Relaxed structures: HfNb3S6

In HfNb3S6, a fraction x of the Nb atoms was replaced by V. Every composition used one cell of 20 atoms with 6 of these sites, and the atoms and the lattice relaxed.

HfNb3S6 (R-3), relaxed in HSE03:
{"group": "R-3", "cell": {"a": 9.27, "c": 17.059}, "sites": [["Hf", "6c", 0, 0, 0.2451], ["Nb", "18f", 0.0376, 0.2045, 0.4288], ["S", "18f", 0.0383, 0.2363, 0.6672], ["S", "18f", 0.0604, 0.2474, 0.1643]]}

Hf2Nb5VS12 (P1), relaxed in PBEsol:
20
Lattice="4.5512 2.6128 5.6253 -4.5241 2.6111 5.6038 0.0121 -5.2462 5.6252" pbc="T T T"
Hf 0.056 0.013 4.16
S 0.745 -1.923 5.611
S -1.96 0.368 5.626
S 1.234 1.602 5.691
Nb -1.112 -1.326 7.202
Nb 1.728 -0.316 7.218
V -0.567 1.592 7.241
S -2.473 2.194 8.346
S -0.635 -3.341 8.387
S 3.23 1.091 8.411
S 0.612 3.246 8.375
S 2.571 -2.248 8.474
S -3.191 -1.12 8.462
Nb -1.685 0.302 9.64
Nb 1.141 1.321 9.643
Nb 0.601 -1.666 9.668
S -1.284 -1.611 11.25
S 2.062 -0.335 11.241
S -0.7 1.935 11.235
Hf 0.019 0 12.663

Hf2Nb5VS12 (P1), relaxed in r2SCAN:
20
Lattice="4.6416 2.6585 5.6839 -4.6146 2.6635 5.6596 0.0178 -5.3629 5.6909" pbc="T T T"
Hf 0.059 0.011 4.157
S 0.756 -1.904 5.659
S -1.937 0.341 5.683
S 1.217 1.588 5.735
Nb -1.106 -1.349 7.298
Nb 1.741 -0.318 7.313
V -0.569 1.568 7.342
S -2.543 2.164 8.422
S -0.567 -3.402 8.463
S 3.241 1.156 8.488
S 0.551 3.28 8.473
S 2.645 -2.228 8.583
S -3.195 -1.211 8.57
Nb -1.692 0.29 9.721
Nb 1.139 1.326 9.722
Nb 0.612 -1.678 9.753
S -1.265 -1.595 11.366
S 2.042 -0.323 11.372
S -0.703 1.895 11.371
Hf 0.02 -0.019 12.853

Hf2Nb3V3S12 (P1), relaxed in PBEsol:
20
Lattice="4.4647 2.6092 5.5395 -4.5133 2.623 5.5729 -0.0124 -5.1606 5.5222" pbc="T T T"
Hf -0.074 0.068 4.136
S 0.643 -1.883 5.539
S 1.28 1.638 5.546
S -2.065 0.294 5.606
V -1.131 -1.259 7.12
Nb 1.664 -0.296 7.083
Nb -0.617 1.632 7.139
S -0.684 -3.207 8.202
S -3.073 -1.026 8.35
S 3.078 1.132 8.316
S 2.525 -2.181 8.36
S -2.554 2.154 8.376
S 0.632 3.278 8.413
Nb 0.534 -1.559 9.51
V -1.67 0.327 9.492
V 1.071 1.34 9.507
S 1.975 -0.198 11.035
S -0.771 1.885 11.006
S -1.364 -1.485 11.083
Hf -0.007 0.059 12.526

Hf2Nb3V3S12 (P1), relaxed in r2SCAN:
20
Lattice="4.571 2.6832 5.6112 -4.608 2.6846 5.6407 -0.0174 -5.2627 5.5765" pbc="T T T"
Hf -0.071 0.072 4.13
S 0.627 -1.834 5.623
S 1.252 1.642 5.596
S -2.029 0.309 5.664
V -1.116 -1.237 7.229
Nb 1.677 -0.267 7.192
Nb -0.627 1.661 7.248
S -0.625 -3.245 8.283
S -3.085 -1.087 8.447
S 3.089 1.231 8.408
S 2.608 -2.126 8.471
S -2.622 2.136 8.463
S 0.582 3.346 8.525
Nb 0.548 -1.557 9.599
V -1.659 0.326 9.568
V 1.06 1.353 9.592
S -0.774 1.875 11.142
S -1.331 -1.455 11.221
S 1.951 -0.178 11.164
Hf 0.002 0.085 12.719

Hf2Nb3V3S12 (P1), relaxed in HSE03:
20
Lattice="4.5724 2.6838 5.5926 -4.6061 2.6858 5.6191 -0.0152 -5.2521 5.5507" pbc="T T T"
Hf -0.076 0.085 4.118
S 0.618 -1.815 5.619
S 1.248 1.651 5.584
S -2.024 0.315 5.654
V -1.085 -1.203 7.217
Nb 1.671 -0.253 7.17
Nb -0.632 1.666 7.226
S -0.601 -3.226 8.238
S 2.608 -2.098 8.438
S -3.058 -1.094 8.413
S 3.067 1.246 8.379
S -2.619 2.109 8.435
S 0.573 3.337 8.494
V -1.621 0.316 9.508
V 1.037 1.335 9.539
Nb 0.552 -1.548 9.564
S 1.949 -0.17 11.105
S -0.782 1.873 11.087
S -1.323 -1.448 11.171
Hf 0.009 0.096 12.667

Hf2NbV5S12 (P1), relaxed in PBEsol:
20
Lattice="4.4611 2.5746 5.4876 -4.4292 2.5733 5.4619 0.0148 -5.1118 5.4576" pbc="T T T"
Hf 0.011 0.068 4.085
S 0.691 -1.907 5.462
S -1.974 0.321 5.546
S 1.246 1.661 5.53
V -1.055 -1.236 7.025
Nb 1.678 -0.299 7.01
V -0.549 1.577 7.045
S -0.581 -3.131 8.141
S -3.003 -1.052 8.228
S 3.113 1.122 8.211
S -2.412 2.102 8.176
S 0.628 3.167 8.248
S 2.496 -2.165 8.327
V -1.582 0.297 9.345
V 0.581 -1.558 9.387
V 1.096 1.281 9.375
S -1.227 -1.534 10.864
S 1.995 -0.256 10.867
S -0.703 1.878 10.853
Hf 0.017 0.025 12.345

Hf2NbV5S12 (P1), relaxed in r2SCAN:
20
Lattice="4.5772 2.6417 5.5663 -4.5208 2.6339 5.524 0.0214 -5.2331 5.5251" pbc="T T T"
Hf 0.02 0.068 4.081
S 0.687 -1.865 5.546
S -1.918 0.325 5.627
S 1.237 1.638 5.591
Nb 1.715 -0.29 7.124
V -1.022 -1.228 7.155
V -0.537 1.569 7.169
S -0.504 -3.183 8.238
S -3.003 -1.133 8.331
S 3.134 1.213 8.312
S -2.467 2.078 8.275
S 2.591 -2.137 8.443
S 0.587 3.22 8.354
V -1.565 0.286 9.429
V 0.599 -1.551 9.48
V 1.09 1.282 9.457
S -1.193 -1.497 10.999
S 1.976 -0.253 10.989
S -0.69 1.853 11.003
Hf 0.044 0.03 12.551

HfV3S6 (R-3), relaxed in PBEsol:
{"group": "R-3", "cell": {"a": 8.826, "c": 16.288}, "sites": [["Hf", "6c", 0, 0, 0.2486], ["S", "18f", 0.0386, 0.2442, 0.6622], ["S", "18f", 0.0597, 0.2555, 0.1637], ["V", "18f", 0.0387, 0.2022, 0.4288]]}

HfV3S6 (R-3), relaxed in r2SCAN:
{"group": "R-3", "cell": {"a": 9.043, "c": 16.502}, "sites": [["Hf", "6c", 0, 0, 0.2454], ["S", "18f", 0.0373, 0.234, 0.6619], ["S", "18f", 0.07, 0.2586, 0.1635], ["V", "18f", 0.0363, 0.1961, 0.431]]}

HfV3S6 (R-3), relaxed in HSE03:
{"group": "R-3", "cell": {"a": 9.06, "c": 16.455}, "sites": [["Hf", "6c", 0, 0, 0.2455], ["S", "18f", 0.0368, 0.2319, 0.6606], ["S", "18f", 0.0725, 0.4807, 0.8305], ["V", "18f", 0.034, 0.1912, 0.4323]]}
